Relaxed structures from a DFT study of the fcc Cu(111) / about 5 Å of melt-quenched TaN / fcc Cu(111) junction

They can include metastable forms and reference structures, such as a clean host or a free molecule. Learned potentials proposed many of the starting structures, and made any amorphous part.

The stack (Cu140N16Ta16), relaxed in r2SCAN under constraints:
172
Lattice="8.7588 0 0 2.1897 8.8496 0 0 0 38" pbc="T T F"
Cu 2.92 0 6.5
Cu 7.299 0 6.5
Cu 0.73 1.264 6.5
Cu 5.109 1.264 6.5
Cu 2.92 2.528 6.5
Cu 7.299 2.528 6.5
Cu 5.109 3.793 6.5
Cu 9.489 3.793 6.5
Cu 2.92 5.057 6.5
Cu 7.299 5.057 6.5
Cu 5.109 6.321 6.5
Cu 9.489 6.321 6.5
Cu 2.92 7.585 6.5
Cu 7.299 7.585 6.5
Cu 1.46 0 8.564
Cu 5.839 0 8.564
Cu 3.65 1.264 8.564
Cu 8.029 1.264 8.564
Cu 1.46 2.528 8.564
Cu 5.839 2.528 8.564
Cu 3.65 3.793 8.564
Cu 8.029 3.793 8.564
Cu 1.46 5.057 8.564
Cu 5.839 5.057 8.564
Cu 3.65 6.321 8.564
Cu 8.029 6.321 8.564
Cu 5.839 7.585 8.564
Cu 10.219 7.585 8.564
Cu 8.746 0.018 10.617
Cu 2.184 1.25 10.628
Cu 6.556 1.281 10.642
Cu 4.384 2.522 10.6
Cu 8.754 2.523 10.633
Cu 2.173 3.78 10.605
Cu 6.6 3.797 10.613
Cu 8.758 5.047 10.639
Cu 4.377 5.072 10.586
Cu 2.18 6.339 10.6
Cu 6.594 6.317 10.642
Cu 4.389 7.604 10.62
Cu 8.746 7.592 10.624
Cu 6.562 8.847 10.675
Cu 2.951 2.508 12.627
Cu 5.152 3.819 12.567
Cu 2.879 5.057 12.595
Cu 5.122 6.349 12.633
Cu 2.912 7.61 12.634
Cu 7.27 0.02 12.671
Cu 0.723 1.259 12.721
Cu 7.314 2.522 12.741
Cu 9.467 3.752 12.726
Cu 9.455 6.291 12.662
Cu 2.905 0.03 12.795
Cu 5.08 1.26 12.756
Cu 7.325 5.045 12.787
Cu 7.305 7.581 12.777
Cu 3.734 3.833 14.518
Cu 3.597 6.301 14.598
Cu 10.162 7.517 14.592
Cu 1.63 2.486 14.693
Cu 5.805 2.618 14.669
Cu 1.439 4.98 14.74
Cu 5.776 5.15 14.723
Cu 5.787 7.614 14.82
Cu 5.889 0.055 14.875
Cu 8.039 1.219 14.855
Cu 3.537 8.799 14.854
Cu 7.997 3.764 14.998
Cu 8.006 6.343 15.012
Cu 3.761 1.199 15.401
N 2.572 2.206 16.652
Ta 3.083 4.201 16.966
Ta 4.17 7.324 16.976
Ta 6.4 1.735 17.052
Ta 0.567 2.085 17.07
N 7.783 3.455 17.126
N 2.178 6.034 17.147
Ta 7.017 7.95 17.125
Ta 6.144 4.716 17.196
Ta 10.237 8.017 17.152
Ta 9.016 5.23 17.314
N 5.073 3.046 17.914
N 4.465 5.626 17.966
N 7.262 6.205 18.222
N 5.39 8.434 18.339
N 8.532 8.843 18.252
Ta 3.453 1.804 18.561
N 1.057 1.607 18.987
N 2.759 3.695 19.011
N 10.636 7.851 19.312
N 9.475 5.309 19.412
Ta 2.817 5.816 19.373
Ta 7.736 1.017 19.48
Ta 5.686 6.494 19.633
Ta 8.655 7.174 19.578
Ta 3.749 8.55 19.702
Ta 5.707 3.317 19.945
Ta 0.981 3.422 19.988
N 4.741 1.596 20.146
N 7.677 2.995 20.165
N 4.664 5.003 20.483
N 7.041 7.484 20.729
Cu 5.717 0.379 21.462
Cu 3.397 1.648 21.641
Cu 3.447 4.213 22.004
Cu 10.064 5.429 22.033
Cu 3.458 6.781 21.987
Cu 5.593 7.974 21.999
Cu 10.047 7.985 21.995
Cu 7.839 4.02 22.068
Cu 1.292 0.447 22.174
Cu 7.852 1.571 22.187
Cu 5.679 5.282 22.209
Cu 7.889 6.583 22.211
Cu 1.385 2.901 22.37
Cu 5.581 2.694 22.46
Cu 4.276 0.432 23.973
Cu 2.034 6.721 24.115
Cu 4.265 7.957 24.146
Cu 8.61 7.972 24.135
Cu 8.625 0.359 24.222
Cu 4.121 2.94 24.242
Cu 2.048 4.228 24.248
Cu 6.423 4.155 24.236
Cu 8.605 5.397 24.154
Cu 4.199 5.465 24.18
Cu 6.398 6.704 24.179
Cu 2.08 1.606 24.259
Cu 6.454 1.573 24.306
Cu 8.601 2.881 24.253
Cu 2.792 0.35 26.246
Cu 4.935 1.635 26.245
Cu 9.337 6.691 26.224
Cu 2.787 7.944 26.239
Cu 7.153 7.973 26.207
Cu 7.158 0.343 26.291
Cu 0.581 1.624 26.284
Cu 2.746 2.903 26.299
Cu 7.139 2.902 26.291
Cu 4.949 4.172 26.262
Cu 9.326 4.175 26.264
Cu 2.768 5.449 26.265
Cu 7.153 5.438 26.26
Cu 4.968 6.692 26.259
Cu 1.309 0.374 28.319
Cu 5.688 0.374 28.319
Cu 3.499 1.638 28.319
Cu 7.878 1.638 28.319
Cu 1.309 2.902 28.319
Cu 5.688 2.902 28.319
Cu 3.499 4.166 28.319
Cu 7.878 4.166 28.319
Cu 5.688 5.431 28.319
Cu 10.068 5.431 28.319
Cu 3.499 6.695 28.319
Cu 7.878 6.695 28.319
Cu 5.688 7.959 28.319
Cu 10.068 7.959 28.319
Cu 4.228 0.374 30.384
Cu 8.608 0.374 30.384
Cu 2.039 1.638 30.384
Cu 6.418 1.638 30.384
Cu 4.228 2.902 30.384
Cu 8.608 2.902 30.384
Cu 2.039 4.166 30.384
Cu 6.418 4.166 30.384
Cu 4.228 5.431 30.384
Cu 8.608 5.431 30.384
Cu 2.039 6.695 30.384
Cu 6.418 6.695 30.384
Cu 4.228 7.959 30.384
Cu 8.608 7.959 30.384

The stack (Cu140N16Ta16), relaxed in r2SCAN under constraints:
172
Lattice="8.7588 0 0 2.1897 8.8496 0 0 0 38" pbc="T T F"
Cu 2.92 0 6.5
Cu 7.299 0 6.5
Cu 0.73 1.264 6.5
Cu 5.109 1.264 6.5
Cu 2.92 2.528 6.5
Cu 7.299 2.528 6.5
Cu 5.109 3.793 6.5
Cu 9.489 3.793 6.5
Cu 2.92 5.057 6.5
Cu 7.299 5.057 6.5
Cu 5.109 6.321 6.5
Cu 9.489 6.321 6.5
Cu 2.92 7.585 6.5
Cu 7.299 7.585 6.5
Cu 1.46 0 8.564
Cu 5.839 0 8.564
Cu 3.65 1.264 8.564
Cu 8.029 1.264 8.564
Cu 1.46 2.528 8.564
Cu 5.839 2.528 8.564
Cu 3.65 3.793 8.564
Cu 8.029 3.793 8.564
Cu 1.46 5.057 8.564
Cu 5.839 5.057 8.564
Cu 3.65 6.321 8.564
Cu 8.029 6.321 8.564
Cu 5.839 7.585 8.564
Cu 10.219 7.585 8.564
Cu 4.394 0.003 10.64
Cu 8.751 0.017 10.589
Cu 2.215 1.265 10.598
Cu 6.562 1.285 10.612
Cu 8.754 2.537 10.598
Cu 2.183 3.773 10.614
Cu 6.551 3.821 10.642
Cu 4.37 5.052 10.634
Cu 2.178 6.309 10.614
Cu 6.573 6.327 10.645
Cu 4.385 7.588 10.619
Cu 8.752 7.578 10.615
Cu 4.394 2.542 10.65
Cu 8.742 5.053 10.655
Cu 0.788 1.272 12.604
Cu 7.295 2.561 12.641
Cu 2.874 7.612 12.604
Cu 9.465 8.838 12.62
Cu 5.124 1.265 12.726
Cu 2.943 2.494 12.701
Cu 9.488 3.774 12.698
Cu 2.87 5.01 12.662
Cu 5.092 6.315 12.669
Cu 9.452 6.33 12.715
Cu 7.303 7.572 12.745
Cu 5.132 8.84 12.691
Cu 5.105 3.81 12.792
Cu 7.262 5.098 12.792
Cu 8.124 1.235 14.52
Cu 3.533 6.335 14.553
Cu 8.008 3.776 14.691
Cu 1.398 5.142 14.747
Cu 3.665 8.806 14.72
Cu 1.464 2.423 14.772
Cu 5.929 2.491 14.792
Cu 3.586 3.77 14.766
Cu 5.795 7.546 14.762
Cu 10.199 7.627 14.806
Cu 8.08 8.81 14.791
Cu 3.743 1.162 14.855
Cu 5.639 5.118 14.958
Cu 7.916 6.437 15.393
N 8.811 4.755 16.218
N 2.708 2.885 16.358
Ta 7.318 0.769 16.897
N 6.802 2.661 16.9
N 5.014 4.839 17.039
Ta 3.338 7.059 16.96
Ta 4.623 2.525 17.213
Ta 7.004 4.555 17.244
Ta 6.912 8.447 17.182
Ta 2.108 1.053 17.269
Ta 1.443 4.043 17.402
N 4.999 7.939 17.538
N 2.484 8.783 17.617
N 2.332 5.688 18.032
N 1.17 2.411 18.636
Ta 4.198 4.857 18.909
N 8.05 4.743 18.995
N 7.018 8.134 19.207
N 4.972 2.735 19.285
Ta 6.166 0.815 19.529
Ta 0.238 0.635 19.577
Ta 5.031 7.607 19.57
Ta 3.044 2.275 19.828
N 9.541 7.97 19.888
N 5.766 5.75 19.961
Ta 2.079 6.376 20.015
N 7.711 2.163 20.133
Ta 7.887 6.553 20.131
Ta 6.486 3.806 20.196
N 2.6 4.252 20.177
Ta 9.29 3.626 20.306
N 3.337 7.916 20.625
Cu 1.176 0.628 22.144
Cu 3.172 4.396 22.146
Cu 9.695 8.2 22.13
Cu 7.619 1.913 22.176
Cu 5.502 5.67 22.175
Cu 5.421 0.666 22.292
Cu 9.764 5.657 22.349
Cu 3.293 1.84 22.428
Cu 3.281 6.965 22.397
Cu 5.535 8.212 22.396
Cu 5.367 3.183 22.486
Cu 7.683 4.432 22.459
Cu 7.6 6.96 22.589
Cu 1.106 3.004 22.658
Cu 8.393 0.628 24.22
Cu 3.981 5.649 24.31
Cu 6.199 1.888 24.411
Cu 1.781 6.966 24.374
Cu 4.003 8.207 24.415
Cu 4.03 0.603 24.472
Cu 1.831 1.801 24.546
Cu 8.337 3.136 24.504
Cu 3.934 3.156 24.455
Cu 1.798 4.431 24.461
Cu 6.164 4.436 24.455
Cu 8.375 5.682 24.537
Cu 6.137 6.918 24.486
Cu 8.407 8.246 24.45
Cu 2.545 0.585 26.542
Cu 6.928 0.628 26.487
Cu 4.721 1.886 26.498
Cu 9.086 1.864 26.505
Cu 2.516 3.143 26.526
Cu 6.884 3.149 26.515
Cu 4.694 4.421 26.492
Cu 9.099 4.402 26.532
Cu 2.525 5.688 26.479
Cu 6.895 5.668 26.534
Cu 4.69 6.926 26.497
Cu 9.112 6.953 26.517
Cu 2.52 8.218 26.455
Cu 6.921 8.189 26.509
Cu 1.063 0.62 28.565
Cu 5.443 0.62 28.565
Cu 3.253 1.884 28.565
Cu 7.632 1.884 28.565
Cu 1.063 3.148 28.565
Cu 5.443 3.148 28.565
Cu 3.253 4.412 28.565
Cu 7.632 4.412 28.565
Cu 5.443 5.677 28.565
Cu 9.822 5.677 28.565
Cu 3.253 6.941 28.565
Cu 7.632 6.941 28.565
Cu 5.443 8.205 28.565
Cu 9.822 8.205 28.565
Cu 3.983 0.62 30.63
Cu 8.362 0.62 30.63
Cu 1.793 1.884 30.63
Cu 6.172 1.884 30.63
Cu 3.983 3.148 30.63
Cu 8.362 3.148 30.63
Cu 1.793 4.412 30.63
Cu 6.172 4.412 30.63
Cu 3.983 5.677 30.63
Cu 8.362 5.677 30.63
Cu 1.793 6.941 30.63
Cu 6.172 6.941 30.63
Cu 3.983 8.205 30.63
Cu 8.362 8.205 30.63

The stack (Cu140N16Ta16), relaxed in r2SCAN under constraints:
172
Lattice="8.7588 0 0 2.1897 8.8496 0 0 0 38" pbc="T T F"
Cu 2.92 0 6.5
Cu 7.299 0 6.5
Cu 0.73 1.264 6.5
Cu 5.109 1.264 6.5
Cu 2.92 2.528 6.5
Cu 7.299 2.528 6.5
Cu 5.109 3.793 6.5
Cu 9.489 3.793 6.5
Cu 2.92 5.057 6.5
Cu 7.299 5.057 6.5
Cu 5.109 6.321 6.5
Cu 9.489 6.321 6.5
Cu 2.92 7.585 6.5
Cu 7.299 7.585 6.5
Cu 1.46 0 8.564
Cu 5.839 0 8.564
Cu 3.65 1.264 8.564
Cu 8.029 1.264 8.564
Cu 1.46 2.528 8.564
Cu 5.839 2.528 8.564
Cu 3.65 3.793 8.564
Cu 8.029 3.793 8.564
Cu 1.46 5.057 8.564
Cu 5.839 5.057 8.564
Cu 3.65 6.321 8.564
Cu 8.029 6.321 8.564
Cu 5.839 7.585 8.564
Cu 10.219 7.585 8.564
Cu 4.357 -0.001 10.625
Cu 2.175 1.242 10.627
Cu 6.566 1.26 10.621
Cu 4.373 2.522 10.593
Cu 8.77 2.525 10.635
Cu 2.196 3.8 10.611
Cu 6.596 3.78 10.587
Cu 4.389 5.077 10.609
Cu 8.773 5.071 10.624
Cu 6.555 6.33 10.633
Cu 2.187 6.351 10.597
Cu 8.754 7.604 10.635
Cu 8.75 0.004 10.679
Cu 4.375 7.584 10.666
Cu 2.893 2.487 12.628
Cu 5.151 3.793 12.569
Cu 7.288 5.048 12.628
Cu 2.907 5.122 12.608
Cu 5.084 1.234 12.663
Cu 7.32 2.492 12.678
Cu 9.506 3.793 12.692
Cu 9.516 6.354 12.674
Cu 7.284 7.593 12.683
Cu 7.271 0.026 12.774
Cu 0.734 1.276 12.769
Cu 5.113 6.32 12.805
Cu 2.919 7.59 12.765
Cu 5.119 8.821 12.77
Cu 3.662 3.83 14.426
Cu 5.812 2.504 14.599
Cu 8.054 6.263 14.604
Cu 7.968 3.769 14.678
Cu 3.583 1.311 14.782
Cu 5.853 5.007 14.843
Cu 1.436 5.061 14.777
Cu 10.13 7.608 14.834
Cu 3.768 8.835 14.789
Cu 8.023 1.318 14.911
Cu 3.653 6.26 14.857
Cu 7.957 8.806 14.902
Cu 1.486 2.655 14.974
Cu 5.934 7.505 15.024
N 2.33 8.764 16.118
N 4.712 2.026 16.284
N 3.422 5.664 16.767
Ta 3.206 3.606 16.932
Ta 6.191 3.051 17.15
Ta 8.963 3.957 17.129
Ta 8.079 6.931 17.102
Ta 1.117 1.219 17.341
Ta 3.988 0.372 17.356
Ta 5.261 6.117 17.403
N 7.94 2.114 17.513
N 7.102 5.077 17.482
N 9.724 5.803 17.527
Ta 2.423 7.256 17.481
N 4.439 8.075 17.701
N 3 2.082 18.256
N 4.967 4.058 18.557
N 9.423 8.021 18.599
Ta 7.497 1.146 19.249
N 8.889 4.056 19.303
N 0.802 1.083 19.468
N 2.86 6.74 19.529
N 3.841 0.234 19.613
Ta 6.956 4.696 19.562
Ta 9.72 5.938 19.617
Ta 7.612 7.963 19.643
Ta 4.688 2.126 19.694
Ta 1.76 2.991 19.688
Ta 4.134 8.335 19.791
Ta 3.838 5.047 19.967
N 6.658 2.702 20.257
N 7.904 6.228 20.652
Cu 5.99 6.38 21.62
Cu 3.912 0.142 21.906
Cu 6.166 1.249 21.896
Cu 8.328 2.634 22.035
Cu 3.804 2.711 22.045
Cu 5.996 3.819 21.976
Cu 8.379 0.081 22.082
Cu 1.736 1.415 22.103
Cu 1.769 4.041 22.099
Cu 8.287 5.123 22.217
Cu 1.863 6.453 22.238
Cu 8.419 7.66 22.176
Cu 4.017 7.693 22.3
Cu 4.019 5.205 22.447
Cu 4.669 1.373 24.032
Cu 6.849 0.121 24.142
Cu 6.84 2.626 24.088
Cu 6.773 5.158 24.119
Cu 6.807 7.684 24.065
Cu 2.498 0.174 24.207
Cu 9.033 1.388 24.156
Cu 2.459 2.673 24.198
Cu 9.014 3.897 24.168
Cu 9.026 6.427 24.238
Cu 4.667 3.839 24.266
Cu 2.456 5.175 24.297
Cu 4.679 6.47 24.346
Cu 2.475 7.723 24.251
Cu 5.377 0.109 26.194
Cu 3.219 1.396 26.236
Cu 7.575 1.375 26.219
Cu 0.994 2.646 26.245
Cu 5.401 2.606 26.245
Cu 7.556 3.896 26.226
Cu 7.54 6.431 26.225
Cu 1.01 0.134 26.257
Cu 3.193 3.903 26.288
Cu 5.385 5.15 26.284
Cu 9.735 5.161 26.279
Cu 3.178 6.448 26.303
Cu 5.398 7.731 26.277
Cu 9.746 7.707 26.263
Cu 3.916 0.119 28.313
Cu 8.296 0.119 28.313
Cu 1.726 1.383 28.313
Cu 6.106 1.383 28.313
Cu 3.916 2.647 28.313
Cu 8.296 2.647 28.313
Cu 1.726 3.911 28.313
Cu 6.106 3.911 28.313
Cu 3.916 5.176 28.313
Cu 8.296 5.176 28.313
Cu 1.726 6.44 28.313
Cu 6.106 6.44 28.313
Cu 3.916 7.704 28.313
Cu 8.296 7.704 28.313
Cu 2.456 0.119 30.378
Cu 6.836 0.119 30.378
Cu 4.646 1.383 30.378
Cu 9.025 1.383 30.378
Cu 2.456 2.647 30.378
Cu 6.836 2.647 30.378
Cu 4.646 3.911 30.378
Cu 9.025 3.911 30.378
Cu 2.456 5.176 30.378
Cu 6.836 5.176 30.378
Cu 4.646 6.44 30.378
Cu 9.025 6.44 30.378
Cu 2.456 7.704 30.378
Cu 6.836 7.704 30.378

One of the parted halves (Cu70N16Ta16), relaxed in r2SCAN with the first 28 atoms held:
102
Lattice="8.7588 0 0 2.1897 8.8496 0 0 0 38" pbc="T T F"
Cu 2.92 0 6.5
Cu 7.299 0 6.5
Cu 0.73 1.264 6.5
Cu 5.109 1.264 6.5
Cu 2.92 2.528 6.5
Cu 7.299 2.528 6.5
Cu 5.109 3.793 6.5
Cu 9.489 3.793 6.5
Cu 2.92 5.057 6.5
Cu 7.299 5.057 6.5
Cu 5.109 6.321 6.5
Cu 9.489 6.321 6.5
Cu 2.92 7.585 6.5
Cu 7.299 7.585 6.5
Cu 1.46 0 8.564
Cu 5.839 0 8.564
Cu 3.65 1.264 8.564
Cu 8.029 1.264 8.564
Cu 1.46 2.528 8.564
Cu 5.839 2.528 8.564
Cu 3.65 3.793 8.564
Cu 8.029 3.793 8.564
Cu 1.46 5.057 8.564
Cu 5.839 5.057 8.564
Cu 3.65 6.321 8.564
Cu 8.029 6.321 8.564
Cu 5.839 7.585 8.564
Cu 10.219 7.585 8.564
Cu 8.737 0.059 10.567
Cu 6.531 1.306 10.619
Cu 2.163 3.752 10.626
Cu 6.573 3.802 10.638
Cu 8.76 5.024 10.636
Cu 4.377 5.055 10.591
Cu 2.19 6.312 10.575
Cu 6.622 6.312 10.61
Cu 4.422 7.607 10.573
Cu 8.767 7.588 10.604
Cu 4.38 0.006 10.675
Cu 2.181 1.267 10.684
Cu 4.362 2.534 10.668
Cu 8.747 2.538 10.681
Cu 2.923 7.68 12.454
Cu 7.245 0.064 12.591
Cu 2.883 4.984 12.59
Cu 5.192 6.337 12.555
Cu 9.48 6.258 12.62
Cu 5.136 3.833 12.681
Cu 7.336 7.574 12.738
Cu 2.895 0.034 12.788
Cu 0.714 1.285 12.803
Cu 5.063 1.25 12.79
Cu 2.954 2.52 12.823
Cu 7.278 2.527 12.756
Cu 9.476 3.765 12.838
Cu 7.329 5.037 12.783
Cu 3.621 6.413 14.279
Cu 10.246 7.603 14.372
Cu 5.773 2.559 14.743
Cu 5.789 7.624 14.743
Cu 3.813 3.955 14.796
Cu 5.873 5.227 14.827
Cu 7.979 1.169 14.864
Cu 1.566 2.569 14.88
Cu 1.543 5.088 14.853
Cu 8.102 6.306 14.93
Cu 8.025 8.817 14.892
Cu 7.99 3.706 14.956
Cu 3.568 8.813 14.955
Cu 3.696 1.214 15.356
Ta 3.972 6.63 16.692
N 2.384 1.859 16.787
N 1.937 5.669 16.797
Ta 10.087 7.655 16.834
N 7.495 3.157 17.063
Ta 6.94 7.554 17.095
Ta 6.216 1.347 17.153
Ta 9.132 1.822 17.217
Ta 2.801 3.81 17.235
Ta 5.846 4.364 17.321
Ta 8.846 4.852 17.272
N 4.884 2.65 18.053
N 7.137 5.799 18.2
N 5.261 7.891 18.168
N 8.556 8.323 18.23
N 4.036 5.362 18.314
Ta 3.374 1.228 18.671
Ta 3.419 7.828 19.101
N 1.087 0.962 19.248
N 2.592 3.158 19.291
Ta 7.687 0.512 19.441
N 9.388 4.864 19.411
Ta 8.575 6.678 19.594
Ta 9.323 2.942 19.72
Ta 5.688 5.951 19.752
Ta 2.869 5.059 19.945
Ta 5.545 2.772 20.02
N 1.825 7.164 20.085
N 4.452 1.231 20.268
N 7.474 2.269 20.411
N 4.652 4.489 20.74
N 7.14 6.629 20.82

One of the parted halves (Cu70N16Ta16), relaxed in r2SCAN with the first 28 atoms held:
102
Lattice="8.7588 0 0 2.1897 8.8496 0 0 0 38" pbc="T T F"
Cu 2.92 0 6.5
Cu 7.299 0 6.5
Cu 0.73 1.264 6.5
Cu 5.109 1.264 6.5
Cu 2.92 2.528 6.5
Cu 7.299 2.528 6.5
Cu 5.109 3.793 6.5
Cu 9.489 3.793 6.5
Cu 2.92 5.057 6.5
Cu 7.299 5.057 6.5
Cu 5.109 6.321 6.5
Cu 9.489 6.321 6.5
Cu 2.92 7.585 6.5
Cu 7.299 7.585 6.5
Cu 1.46 0 8.564
Cu 5.839 0 8.564
Cu 3.65 1.264 8.564
Cu 8.029 1.264 8.564
Cu 1.46 2.528 8.564
Cu 5.839 2.528 8.564
Cu 3.65 3.793 8.564
Cu 8.029 3.793 8.564
Cu 1.46 5.057 8.564
Cu 5.839 5.057 8.564
Cu 3.65 6.321 8.564
Cu 8.029 6.321 8.564
Cu 5.839 7.585 8.564
Cu 10.219 7.585 8.564
Cu 8.743 0.027 10.597
Cu 2.206 1.264 10.62
Cu 6.558 1.277 10.631
Cu 8.75 2.538 10.605
Cu 2.194 3.769 10.609
Cu 6.556 3.807 10.63
Cu 4.378 5.047 10.62
Cu 8.764 5.057 10.635
Cu 2.183 6.31 10.611
Cu 6.581 6.336 10.619
Cu 4.378 7.602 10.605
Cu 8.757 7.583 10.629
Cu 4.393 0.005 10.657
Cu 4.392 2.53 10.654
Cu 0.763 1.282 12.64
Cu 2.89 5.001 12.646
Cu 5.103 6.342 12.603
Cu 2.87 7.626 12.588
Cu 2.946 -0.001 12.719
Cu 2.949 2.492 12.728
Cu 7.29 2.54 12.668
Cu 9.511 3.775 12.679
Cu 7.295 5.085 12.682
Cu 9.464 6.33 12.725
Cu 9.458 8.845 12.666
Cu 5.12 1.262 12.787
Cu 5.104 3.781 12.76
Cu 7.307 7.569 12.77
Cu 3.567 6.35 14.49
Cu 8.103 1.235 14.615
Cu 8.027 3.799 14.633
Cu 5.77 5.132 14.701
Cu 3.647 8.802 14.708
Cu 1.472 2.443 14.768
Cu 3.621 3.795 14.819
Cu 1.47 5.143 14.756
Cu 5.788 7.543 14.809
Cu 10.211 7.63 14.8
Cu 3.741 1.162 14.945
Cu 5.929 2.54 14.881
Cu 8.062 8.818 14.865
Cu 7.939 6.443 15.237
N 8.791 4.808 16.13
N 2.613 2.904 16.41
N 6.679 2.685 16.94
Ta 3.854 6.388 16.939
Ta 7.154 0.79 17.045
Ta 1.928 0.995 17.179
Ta 6.968 4.625 17.161
N 4.884 4.75 17.205
Ta 4.503 2.566 17.295
Ta 6.787 8.4 17.296
Ta 1.306 4.148 17.455
N 4.823 7.94 17.627
N 0.134 0.165 17.751
N 2.379 5.707 18.148
N 1.189 2.405 18.64
N 8.281 4.566 18.831
Ta 4.161 4.707 19.222
N 6.694 8.438 19.508
Ta 6.119 0.78 19.593
N 5.01 2.657 19.575
Ta 4.896 7.467 19.62
Ta 0.234 0.541 19.7
Ta 3.016 2.056 19.652
Ta 7.769 6.57 19.67
Ta 6.721 3.829 19.942
N 9.416 7.869 19.919
Ta 1.964 6.266 20.038
N 5.846 5.67 20.15
Ta 9.389 3.416 20.295
N 7.724 2.033 20.404
N 2.559 4.131 20.418
N 3.225 7.75 20.628

One of the parted halves (Cu70N16Ta16), relaxed in r2SCAN with the first 28 atoms held:
102
Lattice="8.7588 0 0 2.1897 8.8496 0 0 0 38" pbc="T T F"
Cu 2.92 0 6.5
Cu 7.299 0 6.5
Cu 0.73 1.264 6.5
Cu 5.109 1.264 6.5
Cu 2.92 2.528 6.5
Cu 7.299 2.528 6.5
Cu 5.109 3.793 6.5
Cu 9.489 3.793 6.5
Cu 2.92 5.057 6.5
Cu 7.299 5.057 6.5
Cu 5.109 6.321 6.5
Cu 9.489 6.321 6.5
Cu 2.92 7.585 6.5
Cu 7.299 7.585 6.5
Cu 1.46 0 8.564
Cu 5.839 0 8.564
Cu 3.65 1.264 8.564
Cu 8.029 1.264 8.564
Cu 1.46 2.528 8.564
Cu 5.839 2.528 8.564
Cu 3.65 3.793 8.564
Cu 8.029 3.793 8.564
Cu 1.46 5.057 8.564
Cu 5.839 5.057 8.564
Cu 3.65 6.321 8.564
Cu 8.029 6.321 8.564
Cu 5.839 7.585 8.564
Cu 10.219 7.585 8.564
Cu 2.179 1.258 10.633
Cu 6.575 1.259 10.606
Cu 4.37 2.526 10.583
Cu 8.778 2.532 10.645
Cu 2.186 3.815 10.612
Cu 6.586 3.778 10.594
Cu 4.379 5.078 10.611
Cu 8.769 5.073 10.632
Cu 2.19 6.349 10.616
Cu 6.562 6.326 10.616
Cu 8.759 7.605 10.642
Cu 6.546 8.843 10.608
Cu 8.761 0.018 10.676
Cu 4.37 7.588 10.654
Cu 5.085 1.227 12.607
Cu 2.894 2.552 12.631
Cu 5.115 3.799 12.583
Cu 7.275 5.04 12.628
Cu 7.326 2.486 12.663
Cu 9.495 3.808 12.726
Cu 2.906 5.108 12.654
Cu 5.122 6.321 12.742
Cu 9.52 6.345 12.693
Cu 7.281 7.585 12.675
Cu 5.091 8.816 12.733
Cu 7.29 0.02 12.764
Cu 0.757 1.294 12.814
Cu 2.911 7.61 12.759
Cu 5.812 2.49 14.537
Cu 3.571 1.315 14.615
Cu 3.668 3.874 14.564
Cu 8.054 6.24 14.608
Cu 7.931 3.771 14.689
Cu 5.825 5.053 14.846
Cu 3.678 6.306 14.798
Cu 7.989 8.808 14.827
Cu 7.998 1.303 14.923
Cu 1.467 5.054 14.871
Cu 10.167 7.564 14.857
Cu 3.76 8.839 14.882
Cu 1.443 2.652 15.038
Cu 5.92 7.545 14.964
N 4.494 2.263 16.159
N 2.245 8.76 16.163
Ta 6.106 3.116 17.043
Ta 8.047 7.079 17.03
Ta 3.889 0.519 17.072
Ta 3.12 3.679 17.119
Ta 8.874 4.026 17.161
Ta 5.311 6.364 17.279
Ta 0.972 1.244 17.412
N 7.823 2.187 17.499
N 6.97 5.118 17.54
N 3.458 5.659 17.618
N 9.602 5.882 17.605
Ta 2.263 7.344 17.629
N 4.379 8.243 17.788
N 2.909 1.966 18.315
N 4.884 3.789 18.553
N 9.17 8.035 18.675
Ta 7.313 1.155 19.146
N 8.739 4.129 19.378
Ta 1.656 3.11 19.546
Ta 6.701 4.629 19.574
Ta 3.638 5.111 19.592
Ta 9.499 6.02 19.641
Ta 7.187 7.934 19.593
N 0.607 1.247 19.698
Ta 4.598 2.04 19.735
Ta 3.978 8.511 19.741
N 2.694 6.972 19.902
N 6.483 2.613 20.221
N 3.628 0.241 20.409
N 7.641 6.257 20.505

One of the parted halves (Cu70), relaxed in r2SCAN with the first 28 atoms held:
70
Lattice="8.7588 0 0 2.1897 8.8496 0 0 0 38" pbc="T T F"
Cu 3.916 0.119 28.313
Cu 8.296 0.119 28.313
Cu 1.726 1.383 28.313
Cu 6.106 1.383 28.313
Cu 3.916 2.647 28.313
Cu 8.296 2.647 28.313
Cu 1.726 3.911 28.313
Cu 6.106 3.911 28.313
Cu 3.916 5.176 28.313
Cu 8.296 5.176 28.313
Cu 1.726 6.44 28.313
Cu 6.106 6.44 28.313
Cu 3.916 7.704 28.313
Cu 8.296 7.704 28.313
Cu 2.456 0.119 30.378
Cu 6.836 0.119 30.378
Cu 4.646 1.383 30.378
Cu 9.025 1.383 30.378
Cu 2.456 2.647 30.378
Cu 6.836 2.647 30.378
Cu 4.646 3.911 30.378
Cu 9.025 3.911 30.378
Cu 2.456 5.176 30.378
Cu 6.836 5.176 30.378
Cu 4.646 6.44 30.378
Cu 9.025 6.44 30.378
Cu 2.456 7.704 30.378
Cu 6.836 7.704 30.378
Cu 3.917 0.102 22.154
Cu 8.296 0.102 22.153
Cu 1.727 1.366 22.153
Cu 6.106 1.367 22.154
Cu 3.917 2.631 22.153
Cu 8.296 2.631 22.153
Cu 1.727 3.895 22.153
Cu 6.107 3.895 22.153
Cu 3.917 5.159 22.153
Cu 8.296 5.159 22.153
Cu 1.727 6.423 22.153
Cu 6.107 6.423 22.154
Cu 3.917 7.688 22.153
Cu 8.296 7.688 22.153
Cu 2.459 0.11 24.196
Cu 6.839 0.11 24.196
Cu 4.649 1.374 24.196
Cu 9.029 1.374 24.196
Cu 2.459 2.638 24.196
Cu 6.839 2.638 24.196
Cu 4.649 3.903 24.195
Cu 9.029 3.903 24.196
Cu 2.459 5.167 24.195
Cu 6.839 5.167 24.196
Cu 4.649 6.431 24.195
Cu 9.029 6.431 24.196
Cu 2.459 7.695 24.195
Cu 6.839 7.695 24.196
Cu 0.998 0.114 26.255
Cu 5.377 0.114 26.255
Cu 3.188 1.378 26.255
Cu 7.567 1.379 26.255
Cu 0.998 2.643 26.255
Cu 5.377 2.643 26.255
Cu 3.188 3.907 26.255
Cu 7.567 3.907 26.255
Cu 5.377 5.171 26.255
Cu 9.757 5.171 26.255
Cu 3.188 6.435 26.255
Cu 7.567 6.435 26.255
Cu 5.377 7.7 26.255
Cu 9.757 7.7 26.255
